Relaxed crystal structures

LiAlSi2N4 (I-4), relaxed in r2SCAN:
{"group": "I-4", "cell": {"a": 4.329, "c": 8.201}, "sites": [["Li", "2a", 0, 0, 0], ["Si", "2b", 0, 0, 0.5], ["Si", "2c", 0, 0.5, 0.25], ["Al", "2d", 0, 0.5, 0.75], ["N", "8g", 0.2613, 0.2899, 0.1298]]}

LiGaSi2N4 (I-4), relaxed in r2SCAN:
{"group": "I-4", "cell": {"a": 4.367, "c": 8.243}, "sites": [["Li", "2a", 0, 0, 0], ["Si", "2b", 0, 0, 0.5], ["Si", "2c", 0, 0.5, 0.25], ["Ga", "2d", 0, 0.5, 0.75], ["N", "8g", 0.256, 0.2966, 0.1273]]}

LiAlSi2N4 (I-42m), relaxed in r2SCAN:
{"group": "I-42m", "cell": {"a": 4.163, "c": 8.792}, "sites": [["Li", "2a", 0, 0, 0], ["Al", "2b", 0, 0, 0.5], ["Si", "4d", 0, 0.5, 0.25], ["N", "8i", 0.2608, 0.2608, 0.1396]]}

LiGaSi2N4 (I-42m), relaxed in r2SCAN:
{"group": "I-42m", "cell": {"a": 4.182, "c": 8.919}, "sites": [["Li", "2a", 0, 0, 0], ["Ga", "2b", 0, 0, 0.5], ["Si", "4d", 0, 0.5, 0.25], ["N", "8i", 0.2554, 0.2554, 0.1423]]}

LiGaSi2N4 (Pm), relaxed in r2SCAN:
{"group": "Pm", "cell": {"a": 5.401, "b": 2.967, "c": 4.938, "beta": 90.52}, "sites": [["Li", "1a", 0.333, 0, 0], ["Ga", "1a", 0.6691, 0, 0.507], ["Si", "1b", 0.8552, 0.5, -0.0061], ["Si", "1b", 0.1712, 0.5, 0.5224], ["N", "1a", 0.3224, 0, 0.4142], ["N", "1b", 0.8653, 0.5, 0.3595], ["N", "1a", 0.6967, 0, 0.901], ["N", "1b", 0.1367, 0.5, 0.8585]]}
